Relaxed surfaces of K2Ba5Nb8O26 (C2/m)

Miller indices refer to the conventional cell with roughly a = 7.9 Å, b = 7.9 Å, c = 20.3 Å, beta = 94.0°. A slab's termination, or an adsorbate's site, needn't be the most stable one. Unless it was free, the lattice is the bulk crystal's, which may come from another functional.

A (001) slab (10 Ba, 4 K, 16 Nb and 52 O atoms), relaxed in r2SCAN:
82
Lattice="7.9429 0 0 0 7.9439 0 0 0 36.3333" pbc="T T F"
K 0 0 8.689
O 1.844 1.844 9.61
O 6.098 1.844 9.61
O 1.842 6.1 9.61
O 6.1 6.1 9.61
Nb 1.973 1.973 11.313
Nb 5.97 1.973 11.313
Nb 1.973 5.97 11.313
Nb 5.97 5.97 11.313
O 3.971 1.978 11.77
O 1.978 3.972 11.77
O 5.965 3.972 11.77
O 3.971 5.966 11.77
O 1.971 0.001 11.866
O 5.972 0.001 11.866
O 0 1.971 11.866
O 0 5.973 11.867
Ba 3.971 3.972 13.636
Ba 0 0 13.714
Ba 3.971 0 13.672
Ba 0 3.971 13.672
O 2.003 2.004 14.179
O 5.94 2.004 14.179
O 2.003 5.941 14.179
O 5.94 5.941 14.179
O 1.999 0 16.124
O 5.944 0 16.124
O 0 1.999 16.124
Nb 1.989 1.988 16.064
O 3.971 1.968 16.144
Nb 5.954 1.988 16.064
O 1.966 3.972 16.144
O 5.976 3.972 16.144
O 0 5.945 16.124
Nb 1.989 5.954 16.064
O 3.971 5.977 16.144
Nb 5.954 5.954 16.064
K 0 0 18.162
Ba 3.971 0 18.167
O 1.986 1.986 18.167
O 5.957 1.986 18.167
Ba 0 3.972 18.167
K 3.971 3.972 18.171
O 1.986 5.958 18.167
O 5.957 5.958 18.167
O 2.005 0 20.19
O 5.938 0 20.19
O 0 2.004 20.19
O 3.971 1.973 20.21
O 1.972 3.972 20.21
O 5.971 3.972 20.21
O 0 5.939 20.19
O 3.971 5.97 20.21
Nb 1.983 1.984 20.27
Nb 5.96 1.984 20.27
Nb 1.983 5.962 20.27
Nb 5.96 5.962 20.27
O 1.969 1.968 22.154
O 5.974 1.968 22.154
O 1.968 5.975 22.154
O 5.974 5.975 22.154
Ba 3.971 3.972 22.619
Ba 0 0 22.697
Ba 3.971 0 22.662
Ba 0 3.972 22.662
O 3.971 2 24.468
O 2 3.971 24.467
O 5.943 3.971 24.467
O 3.971 5.943 24.466
O 1.994 0 24.563
O 5.949 0 24.563
O 0 1.994 24.563
O 0 5.95 24.564
Nb 1.998 1.999 25.02
Nb 5.945 1.999 25.02
Nb 1.999 5.946 25.02
Nb 5.944 5.946 25.02
O 2.127 2.128 26.724
O 5.816 2.128 26.724
O 2.129 5.816 26.723
O 5.814 5.816 26.723
K 3.971 3.972 27.645

A (31-2) slab (25 Ba, 10 K, 40 Nb and 130 O atoms), relaxed in r2SCAN with the first 82 atoms held:
205
Lattice="12.5589 0 0 -3.1074 20.7868 0 0 0 29.199" pbc="T T F"
Ba 0.661 16.154 12.221
O 6.284 3.938 12.305
O 6.944 16.652 12.305
Ba 0.001 4.434 12.378
O 8.824 14.201 12.55
O 1.902 1.909 12.626
O 8.167 1.91 12.607
O 2.546 14.228 12.558
Nb 6.94 18.514 12.596
Nb 6.274 6.765 12.748
O -1.783 11.935 12.863
Ba 0.66 20.591 12.924
O 6.94 20.591 12.924
O 6.21 8.461 12.985
Nb -1.846 13.631 13.1
O 2.526 18.487 13.222
O 8.819 18.486 13.24
Nb 10.047 1.881 13.252
O 1.881 6.168 13.29
O 8.162 6.194 13.298
O 10.043 3.743 13.543
Ba 4.427 15.962 13.469
O -1.856 16.457 13.542
Ba 3.766 4.241 13.627
O 6.309 14.033 13.797
O 0.031 14.056 13.805
Nb -1.852 18.319 13.837
O 5.633 1.715 13.855
O 11.927 1.715 13.873
Nb 10.053 6.569 13.992
O 1.842 11.747 14.056
K -0.298 10.002 14.165
O -1.852 20.396 14.165
K 4.428 20.396 14.165
O 10.121 8.258 14.273
Nb 1.91 13.436 14.337
Nb 1.256 1.686 14.492
O -0.627 5.949 14.524
O 5.654 5.972 14.532
O 0.036 18.29 14.456
O 6.329 18.289 14.474
Ba 8.197 15.763 14.702
O 1.26 3.547 14.787
O 1.92 16.261 14.786
Ba 7.536 4.043 14.86
O 3.8 13.81 15.031
O 10.082 13.837 15.039
O 3.144 1.519 15.089
O 9.437 1.518 15.107
Nb 1.916 18.123 15.078
Nb 1.25 6.374 15.229
O 5.753 11.544 15.344
O 1.916 20.2 15.405
Ba 8.195 20.2 15.405
O 1.187 8.07 15.466
Nb 5.689 13.24 15.582
Nb 5.023 1.49 15.733
O -2.498 18.095 15.703
O 3.795 18.095 15.722
O 3.139 5.803 15.779
O 9.416 5.777 15.772
O 5.019 3.352 16.024
Ba -0.597 15.571 15.951
O 5.679 16.066 16.024
Ba 11.302 3.85 16.108
O 0.61 1.324 16.336
O 1.285 13.642 16.278
O 7.566 13.665 16.286
Nb 5.683 17.928 16.318
O 6.903 1.324 16.354
Nb 5.029 6.178 16.473
O 9.377 11.356 16.538
K 7.237 9.611 16.646
K -0.596 20.005 16.646
O 5.683 20.005 16.646
O 5.097 7.867 16.754
Nb 9.445 13.045 16.819
O 7.571 17.898 16.938
Nb 8.791 1.295 16.974
O 0.63 5.581 17.014
O 6.908 5.558 17.006
O 1.306 17.898 16.956
O 7.75 14.718 7.019
O 7.037 19.248 7.961
O 6.762 6.425 8.147
Nb 8.668 15.12 8.421
O 9.961 2.142 8.537
Ba 0.934 5.504 8.514
O -2.007 14.586 8.466
Ba 2.003 16.721 8.625
O -0.597 7.336 8.689
O 8.56 16.978 8.696
O -2.063 19.037 8.835
K 5.169 0.54 8.951
O 3.404 2.714 9.043
Nb 8.47 19.24 8.983
O 3.75 15.069 9.064
Nb 7.704 7.419 9.344
O 7.517 9.173 9.317
O 11.742 0.278 9.352
O 3.91 18.879 9.445
Nb 11.363 2.44 9.599
Ba 5.2 4.861 9.619
Ba 5.702 16.66 9.645
O 11.378 4.278 9.681
O 9.479 6.836 9.725
O -0.776 12.212 9.652
Nb -0.618 13.916 9.665
O -0.47 16.96 9.748
O 2.965 5.96 9.871
O 1.215 14.466 9.883
Ba 8.717 0.291 10.029
O 7.733 14.625 10.029
O 6.862 2.261 10.143
O 0.826 2.591 10.074
Nb -0.632 18.771 10.054
O 2.607 0.142 10.219
O 1.279 18.941 10.212
O 3.474 12.397 10.323
Nb 11.346 7.355 10.411
Nb 2.597 1.979 10.477
Nb 3.283 14.077 10.621
O 7.757 18.784 10.706
K 9.28 10.69 10.781
O 6.896 6.524 10.874
O 0.612 6.556 10.958
O -1.32 9.006 10.966
Ba 8.876 4.618 11.107
O 2.975 16.858 11.071
Ba 9.45 16.481 11.221
Nb 3.235 18.772 11.19
O 10.623 2.098 11.303
O -1.301 14.486 11.339
O 5.164 14.532 11.317
O 2.769 8.608 11.396
O 4.298 2.198 11.492
Nb 2.545 6.89 11.488
O 3.094 20.704 11.539
O 6.901 12.151 11.629
K 0.034 0.073 11.81
O -1.283 18.658 11.812
O 5.12 18.652 11.846
Nb 6.277 2.143 11.919
Nb 6.935 13.846 11.929
K 4.552 10.488 12.048
O 10.665 6.242 12.12
O 4.437 6.282 12.079
O 8.791 3.14 17.263
Ba 2.392 3.27 17.264
Ba 2.973 15.336 17.258
O 9.532 15.883 17.28
O 0.628 10.91 17.448
O -1.192 13.416 17.37
O 5.048 13.479 17.426
O 10.571 1.096 17.629
O 4.49 1.202 17.604
Nb 8.741 5.923 17.798
K 2.438 9.134 17.764
Nb 9.417 17.662 17.759
Ba 2.946 19.831 17.786
O 9.408 19.869 17.942
Nb 0.565 12.579 17.973
O 8.566 7.599 18.153
O -1.225 17.928 18.212
O 4.287 5.403 18.301
O 5.033 17.775 18.314
Nb -0.039 1.038 18.436
O -0.16 2.956 18.433
O 10.769 5.479 18.5
O 0.501 15.695 18.505
Ba 6.269 3.425 18.564
O 4.43 10.634 18.627
O 2.481 13.061 18.635
O 8.944 13.381 18.633
Nb 0.032 5.994 18.74
O 1.906 0.993 18.829
O 8.097 0.93 18.949
O 0.218 7.694 18.895
Nb 4.253 12.38 18.854
Ba 6.917 14.77 18.853
Nb 0.468 17.441 19.04
K 7.055 19.578 19.182
O 8.269 4.891 19.293
O 0.709 19.751 19.282
O 8.845 17.53 19.504
O 2.515 17.432 19.597
O -0.023 12.671 19.695
Nb 3.607 0.798 19.774
O 3.697 3.019 19.773
O 1.471 5.217 19.827
Ba -1.62 14.478 19.79
Ba 10.111 3.14 19.895
Nb 3.38 4.878 19.934
Nb 4.304 17.662 20.038
O 11.828 0.715 20.097
O 5.305 13.092 20.125
O 5.644 1.01 20.352
Nb 7.415 0.557 20.646
Ba -1.976 19.345 20.618
O 5.102 16.288 20.747
O -0.314 17.301 20.657
O 4.647 19.429 20.832
O 2.871 0.512 21.339
O 4.169 5.492 21.327
O 8.32 1.702 21.626

A (13-2) slab (25 Ba, 10 K, 40 Nb and 130 O atoms), relaxed in r2SCAN with the first 91 atoms held:
205
Lattice="12.5602 0 0 0.7245 21.0053 0 0 0 29.8313" pbc="T T F"
O 3.769 1.588 12.3
K 10.049 1.588 12.3
K 4.131 12.091 12.3
O 5.659 3.704 12.468
O 11.945 3.706 12.49
Nb 0.723 15.636 12.521
Ba 1.253 6.244 12.579
O 7.535 5.752 12.692
Nb 4.494 20.538 12.743
O 3.145 8.162 12.811
O 9.422 8.185 12.802
O 0.694 13.975 12.944
O 11.289 10.501 13.023
O 8.892 16.235 13.03
O 2.61 16.261 13.021
Nb 7.536 3.909 13.084
O 4.492 18.697 13.145
Ba 10.77 18.206 13.245
Nb 11.303 8.813 13.317
O 6.383 20.735 13.325
O 12.669 20.738 13.347
Ba 1.257 1.853 13.528
O 7.537 1.853 13.528
O 3.129 3.974 13.709
O 9.415 3.976 13.73
Nb 4.495 15.898 13.738
Ba 5.028 6.505 13.81
O 11.307 6.014 13.91
O 0.628 8.451 14.034
O 6.906 8.477 14.025
O 4.51 14.21 14.032
Nb 8.262 20.803 13.971
O 2.544 10.736 14.111
O 12.654 16.549 14.244
Nb 11.305 4.173 14.312
O 6.376 16.526 14.253
O 8.263 18.96 14.364
Nb 2.515 9.076 14.534
Ba 1.985 18.467 14.476
O 3.128 0 14.565
O 9.415 0.002 14.587
K 5.025 2.118 14.755
O 11.305 2.118 14.755
K 11.667 12.62 14.755
O 0.635 4.233 14.923
O 6.921 4.236 14.945
Ba 8.789 6.774 15.035
Nb 8.26 16.165 14.977
O 2.512 6.281 15.147
Nb 11.305 0.062 15.199
O 4.398 8.714 15.257
O 10.681 8.692 15.266
O 8.23 14.505 15.399
Nb 2.512 4.438 15.54
O 6.265 11.031 15.479
O 3.868 16.764 15.485
O 10.146 16.79 15.476
O 12.028 19.226 15.6
Ba 5.746 18.735 15.7
O 0.635 0.259 15.78
O 6.921 0.262 15.802
Nb 6.279 9.343 15.772
O 2.513 2.383 15.983
Ba 8.793 2.383 15.983
O 4.391 4.506 16.186
O 10.665 4.503 16.164
Nb 12.031 16.427 16.193
Ba 12.565 7.035 16.266
Nb 2.513 0.327 16.426
O 6.283 6.544 16.366
O 1.882 9.006 16.481
O 8.164 8.98 16.49
O 12.046 14.739 16.487
O 10.081 11.265 16.566
O 1.353 17.056 16.708
O 7.63 17.079 16.7
Nb 6.281 4.703 16.767
O 3.239 19.489 16.819
Ba 9.521 18.997 16.931
O 4.391 0.532 17.043
O 10.665 0.529 17.021
Nb 10.051 9.605 16.989
O 6.281 2.647 17.211
K 12.561 2.647 17.211
K 6.643 13.15 17.211
O 1.898 4.765 17.401
O 8.171 4.763 17.378
Nb 3.236 16.695 17.432
Ba 3.765 7.303 17.49
O 10.048 6.811 17.602
Nb 6.282 0.592 17.654
O 8.327 7.553 7.278
O 0.607 7.796 8.085
O 7.548 2.817 8.444
Ba 2.262 6.122 8.598
Nb 9.046 7.019 8.759
O 9.024 5.106 9.04
O 10.722 7.656 9.239
O 5.125 16.263 9.15
O 4.291 7.333 9.338
O 8.158 20.044 9.365
Nb 8.94 3.057 9.483
O 10.992 3.12 9.598
O 12.307 10.156 9.603
Nb 12.58 8.435 9.691
Ba 12.03 17.401 9.672
K 2.718 1.004 9.8
O 9.084 1.158 9.971
O 4.52 3.163 10.059
Ba 6.038 5.639 10.067
O 0.203 5.135 10.191
O 5.429 13.554 10.241
O 11.778 20.109 10.234
O 8.06 7.507 10.338
Nb 6.013 15.192 10.288
Nb 9.651 20.143 10.306
O 8.014 15.474 10.367
O 1.831 7.879 10.472
O 3.909 10.045 10.565
Nb 12.518 3.399 10.696
O 1.233 15.941 10.709
O 9.834 18.272 10.658
Ba 6.203 1.259 10.752
K 10.039 11.156 10.799
Ba 3.306 17.507 10.772
Nb 3.769 8.347 10.864
O 0.048 1.265 10.983
O 1.87 3.214 11.03
O 5.185 20.194 10.988
O 8.225 3.481 11.191
O 3.669 5.451 11.444
Ba 10.145 5.973 11.515
O 5.679 7.874 11.639
O 7.59 10.147 11.631
Nb 9.486 15.201 11.604
O 11.282 15.88 11.623
Nb 13.209 20.397 11.554
Nb 3.776 3.597 11.71
O 11.893 7.934 11.669
O 0.692 18.485 11.722
O 5.258 16.069 11.848
Ba 7.008 18.24 11.869
O 2.559 20.411 11.859
O 9.583 13.519 12.005
Nb 7.491 8.497 12.108
O 8.969 20.465 12.07
O 1.112 11.685 17.565
O 5.55 9.24 17.665
O 11.447 17.315 17.802
O 12.049 9.299 17.889
Nb 1.259 10.003 17.948
O 3.122 15.034 17.857
O 5.064 17.322 17.862
O 6.989 19.794 18.037
Ba 13.133 19.469 18.074
O 1.967 0.763 18.233
O 8.111 0.888 18.222
Nb 10.02 4.968 18.158
Ba 3.554 2.862 18.353
O 10.057 2.988 18.511
O 11.974 5.026 18.554
O 5.654 5.022 18.743
Nb 7.007 16.929 18.688
O 1.229 7.09 18.806
O 9.563 9.359 18.804
K 0.623 14.096 18.794
Ba 7.522 7.899 19.033
O 5.132 11.973 18.971
O 6.9 15.232 19.007
O 8.92 17.45 19.026
Nb 9.966 0.845 19.113
O 2.807 9.778 19.107
Nb 4.766 10.283 19.147
O 2.667 17.637 19.196
O 10.591 20.015 19.264
Nb 1.141 5.319 19.41
Ba 4.597 19.513 19.369
O 11.939 1.009 19.464
O 5.611 1.149 19.554
K 7.67 3.193 19.722
O 1.258 3.106 19.761
O 9.576 5.43 19.927
Ba 11.273 7.663 19.898
Nb 10.708 16.973 19.867
O 3.163 5.379 20.038
O 11.028 15.258 19.977
O 6.457 17.965 20.165
O 12.547 17.819 20.273
Nb 1.095 1.208 20.364
O 5.799 9.546 20.387
Nb 4.955 5.166 20.485
O 2.021 20.124 20.541
O 9.383 1.443 20.725
Nb 1.721 18.217 20.781
O 3.159 1.209 20.916
O 0.27 5.604 20.979
Ba 8.447 19.347 21.015
Ba 11.228 3.445 21.111
O 5.774 6.574 21.106
Nb 4.944 1.537 21.249
O 5.338 3.472 21.372
O 10.09 17.58 21.46
O 0.413 1.623 21.927
O 2.312 17.525 22.245
O 5.72 0.354 22.283

A (31-1) slab (25 Ba, 10 K, 40 Nb and 130 O atoms), relaxed in r2SCAN with the first 75 atoms held:
205
Lattice="12.5589 0 0 4.4277 20.5461 0 0 0 28.3344" pbc="T T F"
Nb 6.934 13.746 11.966
Ba 13.22 16.101 12.048
O 6.944 16.606 12.071
Nb 6.94 18.489 12.135
O 2.512 0.044 12.21
Ba 8.791 0.044 12.21
K 4.726 10.317 12.21
Nb 2.512 2.146 12.284
O 2.507 4.029 12.349
Ba 8.79 4.534 12.372
Nb 2.517 6.888 12.453
O 2.586 8.599 12.528
O 8.824 14.202 12.61
O 15.105 14.23 12.615
O 8.819 18.539 12.778
O 15.085 18.537 12.76
O 4.392 2.055 12.921
O 10.657 2.054 12.903
O 4.397 6.337 13.056
O 10.678 6.361 13.062
O 10.776 11.99 13.195
Nb 10.713 13.702 13.225
Ba 4.427 16.06 13.31
O 10.703 16.561 13.323
Nb 10.707 18.445 13.39
K 0 0 13.465
O 6.279 0 13.465
Nb 6.279 2.101 13.54
O 6.284 3.985 13.607
Ba 12.56 4.486 13.62
Nb 6.274 6.844 13.705
O 6.21 8.556 13.735
O 6.309 14.185 13.868
O 12.59 14.209 13.874
O 6.329 18.492 14.027
O 12.595 18.491 14.009
O 1.902 2.009 14.17
O 8.167 2.007 14.152
O 1.881 6.317 14.315
O 8.162 6.344 14.32
O 14.401 11.947 14.402
Nb 14.469 13.658 14.477
Ba 8.197 16.013 14.558
O 14.479 16.517 14.581
Nb 14.475 18.4 14.646
K 12.261 10.229 14.72
Ba 8.195 20.502 14.72
O 14.475 20.502 14.72
Nb 10.047 2.057 14.795
O 10.043 3.94 14.859
Ba 3.766 4.445 14.882
Nb 10.053 6.8 14.964
O 10.121 8.51 15.038
O 3.8 14.114 15.121
O 10.082 14.141 15.125
O 10.061 18.448 15.27
O 16.354 18.45 15.289
O 5.633 1.965 15.413
O 11.927 1.967 15.431
O 11.932 6.248 15.567
O 5.654 6.272 15.572
O 5.753 11.901 15.705
Nb 5.689 13.613 15.736
Ba 11.962 15.972 15.821
O 5.679 16.473 15.833
Nb 5.683 18.356 15.901
O 5.683 20.458 15.975
K 11.963 20.458 15.975
Nb 1.256 2.013 16.05
O 1.26 3.896 16.117
Ba 7.536 4.397 16.13
Nb 13.809 6.756 16.215
O 13.746 8.468 16.246
O 7.566 14.121 16.384
O 13.844 14.097 16.379
O 7.869 13.599 7.093
O 7.2 19.045 7.413
O 2.81 1.543 7.592
O 2.957 7.346 7.937
O 8.49 16.322 8.208
K 10.318 0.18 8.299
O 8.306 7.198 8.395
Nb 8.676 14.374 8.384
Ba 14.559 16.411 8.374
O 12.105 17.354 8.421
Nb 8.406 18.264 8.41
Ba 9.874 5.404 8.459
Nb 3.929 2.441 8.65
O 3.666 4.214 8.609
O 10.543 13.958 8.553
O 10.02 19.116 8.655
O 5.808 1.968 8.799
O 3.696 14.653 9.003
O 16.289 18.434 8.963
O 11.959 2.023 9.113
Ba 1.408 5.646 9.068
O 7.808 0.111 9.154
Ba 1.261 0.202 9.338
Nb 4.123 7.733 9.269
O 7.731 3.917 9.441
O 11.74 6.717 9.423
O 5.818 6.838 9.467
Ba 5.533 16.249 9.543
Nb 11.948 18.8 9.499
O 4.182 9.413 9.725
Nb 7.542 2.159 9.751
Nb 11.998 13.482 9.815
O 13.704 14.324 9.912
O 7.725 14.273 10.018
Nb 7.665 7.379 10.099
O 12.1 11.808 10.077
O 7.68 18.455 10.132
O 13.754 18.558 10.164
O 9.398 1.938 10.266
O 3.238 1.951 10.35
O 3.223 6.593 10.608
O 7.684 9.063 10.564
O 3.299 12.198 10.577
O 9.385 6.496 10.745
Nb 3.233 13.898 10.692
Nb 15.77 18.572 10.804
Nb 11.385 2.274 10.851
O 15.639 16.592 10.879
O 15.732 20.491 10.864
K 4.993 0.08 10.99
O 11.209 4.08 10.964
Ba 5.096 4.759 11.017
Ba 9.436 16.27 11.066
Nb 11.31 7.067 11.24
O 11.207 18.454 11.247
O 5.166 14.333 11.302
O 11.264 14.345 11.346
O 5.152 18.515 11.344
O 6.877 2.066 11.498
O 11.193 8.772 11.515
O 0.66 2.028 11.59
O 13.238 6.471 11.77
O 6.911 6.373 11.901
O 6.92 12.033 11.936
K 8.922 9.983 12.649
O 7.556 18.448 16.471
O 13.891 18.433 16.488
O 3.051 1.985 16.745
O 9.558 1.965 16.682
O 9.485 6.226 16.808
O 3.036 6.249 16.86
O 9.286 11.806 17.011
K 3.005 10.255 17.104
Nb 9.465 13.534 17.077
O 9.459 16.403 17.106
Ba 11.128 4.127 17.228
Ba 15.563 15.852 17.164
Ba 15.548 20.386 17.234
O 5.003 3.946 17.256
O 4.943 0.007 17.363
Nb 9.38 18.221 17.374
Nb 5.028 1.938 17.464
Nb 4.969 6.607 17.514
O 11.386 13.945 17.474
O 5.075 14.043 17.547
O 4.991 8.337 17.651
K 6.967 10.5 17.73
O 11.273 18.531 17.744
O 13.248 11.442 17.764
O 5.002 18.511 17.82
O 6.917 2.023 17.858
O 0.527 2.027 18.083
O 13.052 6.245 18.129
Nb 13.182 13.154 18.164
O 7.008 6.183 18.252
O 13.101 16.439 18.299
Nb 8.776 6.836 18.447
O 8.652 8.544 18.394
O 13.064 20.481 18.542
O 8.827 3.805 18.63
Ba 2.684 4.215 18.612
Nb 13.047 18.245 18.668
O 4.621 11.379 18.802
O 15.072 13.647 18.777
O 9.004 14.073 18.815
Ba 6.947 15.476 18.795
Nb 8.659 1.877 18.854
K 6.878 20.311 19.008
Nb 4.348 13.106 19.1
O 8.806 18.329 19.106
O 4.492 5.884 19.173
O 14.972 18.529 19.205
O 4.499 2.126 19.26
O 10.629 1.681 19.536
O 4.435 16.226 19.484
Nb 4.254 18.012 19.527
O 10.27 6.403 19.664
Nb 12.365 2.286 19.812
Ba 6.322 4.108 19.846
Nb 12.165 6.131 19.795
O 12.541 13.429 19.847
Ba 11.06 15.346 19.76
Ba 10.609 20.225 19.944
O 12.497 4.22 20.057
O 5.526 13.71 20.302
O 12.189 18.195 20.257
O 7.713 1.884 20.402
O 5.295 18.793 20.711
O 0.814 1.389 20.895
O 12.939 7.037 21.019

A (130) slab (25 Ba, 10 K, 40 Nb and 130 O atoms), relaxed in r2SCAN with the first 76 atoms held:
205
Lattice="12.5602 0 0 -1.788 20.542 0 0 0 28.3318" pbc="T T F"
O 5.717 12.093 12.038
Nb 5.746 13.806 12.024
Ba -0.529 16.161 12.088
O 5.749 16.666 12.097
Ba 1.256 0.109 12.217
O 7.536 0.109 12.217
Nb 5.748 18.549 12.156
Nb 7.535 2.211 12.278
O 7.534 4.095 12.337
Ba 1.252 4.6 12.346
Nb 7.538 6.955 12.41
O 7.567 8.668 12.396
O 1.354 14.266 12.661
O 7.633 14.293 12.658
O 1.339 18.604 12.781
O 7.626 18.601 12.804
O 3.128 2.125 12.9
O 9.414 2.122 12.921
O 3.144 6.407 13.029
O 9.421 6.431 13.026
O 9.532 12.06 13.15
Nb 9.518 13.77 13.268
Ba 3.232 16.128 13.341
O 9.515 16.629 13.361
Nb 9.516 18.513 13.412
K 5.024 0.073 13.472
O 11.304 0.073 13.472
Nb 11.304 2.175 13.533
K 4.13 10.344 13.472
O 11.306 4.058 13.583
Ba 5.027 4.559 13.604
Nb 11.302 6.918 13.676
O 11.288 8.627 13.795
O -1.161 14.257 13.918
O 5.116 14.281 13.915
O -1.154 18.565 14.023
O 5.132 18.562 14.045
O 0.634 2.087 14.141
O 6.92 2.084 14.163
O 0.627 6.394 14.286
O 6.905 6.422 14.284
O 0.693 12.02 14.548
Nb 0.722 13.733 14.535
Ba 7.008 16.088 14.598
O 0.725 16.593 14.607
O 2.512 0.036 14.728
Ba 8.792 0.036 14.728
Nb 0.724 18.477 14.667
Nb 2.511 2.138 14.789
O 2.511 4.022 14.848
Ba 8.788 4.527 14.857
Nb 2.514 6.882 14.921
O 2.543 8.595 14.907
O 2.609 14.22 15.169
O 8.891 14.193 15.171
O 2.602 18.528 15.314
O 8.876 18.531 15.292
O 4.39 2.049 15.432
O 10.664 2.053 15.41
O 10.68 6.334 15.54
O 4.397 6.358 15.537
O 4.509 11.987 15.661
Nb 4.494 13.697 15.779
Ba 10.769 16.056 15.852
O 4.491 16.556 15.872
Nb 4.493 18.44 15.922
K 0 0 15.983
O 6.28 0 15.983
Nb 6.28 2.102 16.044
K -0.894 10.271 15.983
O 6.282 3.986 16.094
Ba 0.004 4.486 16.114
Nb 6.278 6.845 16.187
O 6.264 8.555 16.305
O 0.092 14.208 16.426
O 6.375 14.184 16.429
O 6.651 13.636 7.143
O 6.02 19.108 7.428
O 7.81 1.615 7.59
O 7.806 6.981 7.828
O 7.272 16.374 8.226
K 2.804 0.233 8.316
Ba 2.277 5.403 8.413
O 0.832 7.359 8.381
Nb 7.47 14.431 8.418
Ba 0.817 16.507 8.4
O 10.919 17.408 8.428
Nb 7.218 18.318 8.428
Nb 8.982 2.46 8.638
O 8.772 4.237 8.629
O 9.35 14.048 8.567
O 8.835 19.168 8.667
O 10.85 1.955 8.762
O 2.496 14.725 9.045
O 2.542 18.488 8.991
O 4.436 2.11 9.121
Nb 8.999 7.535 9.057
O 0.3 0.162 9.161
Ba 6.34 5.301 9.28
O 10.799 6.813 9.344
O 8.95 9.264 9.308
Ba 6.28 0.252 9.354
O 0.17 3.957 9.379
O 4.192 6.615 9.376
K 2.218 9.943 9.427
Nb 10.76 18.849 9.511
Ba 4.347 16.327 9.592
Nb 0.004 2.198 9.731
Nb 10.802 13.602 9.834
O -0.061 14.44 9.92
Nb 0.031 7.38 10.047
O 6.532 14.319 10.05
O 10.96 11.918 10.077
O 6.486 18.513 10.145
O 0.007 18.603 10.182
O 1.866 2.023 10.26
O 8.274 2.005 10.343
O -0.015 9.068 10.493
O 2.053 12.272 10.5
O 8.208 6.557 10.565
O 1.821 6.534 10.683
Nb 2.054 13.982 10.737
Nb 2.017 18.631 10.844
O 3.768 0.015 10.867
Nb 3.842 2.337 10.864
O 1.896 16.643 10.91
K 10.017 0.128 11.013
O 3.702 4.156 10.967
Ba 10.111 4.763 11.049
Ba 8.236 16.331 11.111
Nb 3.761 7.028 11.183
O 3.716 8.775 11.271
O 3.96 14.376 11.326
O 10.014 18.51 11.251
O 10.072 14.431 11.366
O 3.958 18.578 11.357
O 11.889 2.134 11.471
O 5.69 2.102 11.57
O 5.681 6.48 11.726
K 10.092 9.953 11.692
O 11.905 6.434 11.84
O 0.129 18.537 16.49
O 6.367 18.549 16.468
O 2.018 2.046 16.659
O 8.069 2.072 16.739
O 1.933 6.311 16.752
O 8.049 6.287 16.832
O 8.183 11.93 17.145
O 8.246 16.5 17.125
O 10.025 4.028 17.234
Ba 3.586 4.245 17.2
Nb 8.291 13.663 17.16
Ba 1.803 20.485 17.241
Ba 1.838 15.891 17.265
O 9.962 0.104 17.369
Nb 8.175 18.316 17.401
Nb 10.057 2.041 17.48
Nb 9.977 6.705 17.484
O 10.009 8.417 17.591
O 3.871 14.049 17.588
O 10.178 14.157 17.561
O 0.991 8.799 17.85
K 5.943 10.725 17.794
O 3.821 18.612 17.834
O 10.069 18.608 17.76
O 11.944 2.116 17.865
O 5.523 2.163 18.076
O 5.482 6.354 18.091
O -0.782 11.651 18.106
O -0.521 6.337 18.194
Nb 1.185 7.16 18.273
Nb -0.602 13.366 18.316
O -0.626 16.558 18.312
O 1.091 0.018 18.531
O 1.328 3.857 18.624
Ba 7.705 4.332 18.63
Nb -0.699 18.36 18.68
O 3.543 11.29 18.817
O 1.346 13.65 18.824
Nb 1.132 1.96 18.873
O 7.796 14.196 18.888
Ba 5.674 15.464 18.909
K 5.691 20.466 19.016
Nb 3.15 12.986 19.088
O 7.615 18.435 19.137
O 9.528 5.978 19.16
O 1.226 18.641 19.204
O 9.522 2.236 19.265
O 2.681 6.818 19.535
O 3.091 1.711 19.562
O 3.291 16.399 19.62
Nb 3.071 18.178 19.559
Nb 4.528 6.327 19.72
Nb 4.784 2.451 19.798
Ba 11.399 4.263 19.82
Ba 9.795 15.612 19.799
O 4.744 4.392 19.988
O -1.191 13.821 19.98
Ba 9.409 20.333 19.959
O 4.287 13.67 20.291
O -1.565 18.312 20.268
O 0.174 1.984 20.41
O 4.059 19.071 20.712
O 5.873 1.699 20.913
O 5.359 7.199 20.932
